Relaxed crystal structures

Pd9GaSn2 (I4mm), relaxed in r2SCAN:
{"group": "I4mm", "cell": {"a": 4.027, "c": 23.047}, "sites": [["Pd", "2a", 0, 0, 0], ["Pd", "2a", 0, 0, 0.1662], ["Pd", "2a", 0, 0, 0.3382], ["Pd", "4b", 0, 0.5, 0.0795], ["Pd", "4b", 0, 0.5, 0.2523], ["Pd", "4b", 0, 0.5, 0.4217], ["Ga", "2a", 0, 0, 0.5006], ["Sn", "2a", 0, 0, 0.6647], ["Sn", "2a", 0, 0, 0.8366]]}

Pd9GaSn2 (I4mm), relaxed in MS2:
{"group": "I4mm", "cell": {"a": 4.018, "c": 22.845}, "sites": [["Pd", "2a", 0, 0, 0], ["Pd", "2a", 0, 0, 0.1659], ["Pd", "2a", 0, 0, 0.3384], ["Pd", "4b", 0, 0.5, 0.0791], ["Pd", "4b", 0, 0.5, 0.2523], ["Pd", "4b", 0, 0.5, 0.422], ["Ga", "2a", 0, 0, 0.5008], ["Sn", "2a", 0, 0, 0.6647], ["Sn", "2a", 0, 0, 0.8367]]}
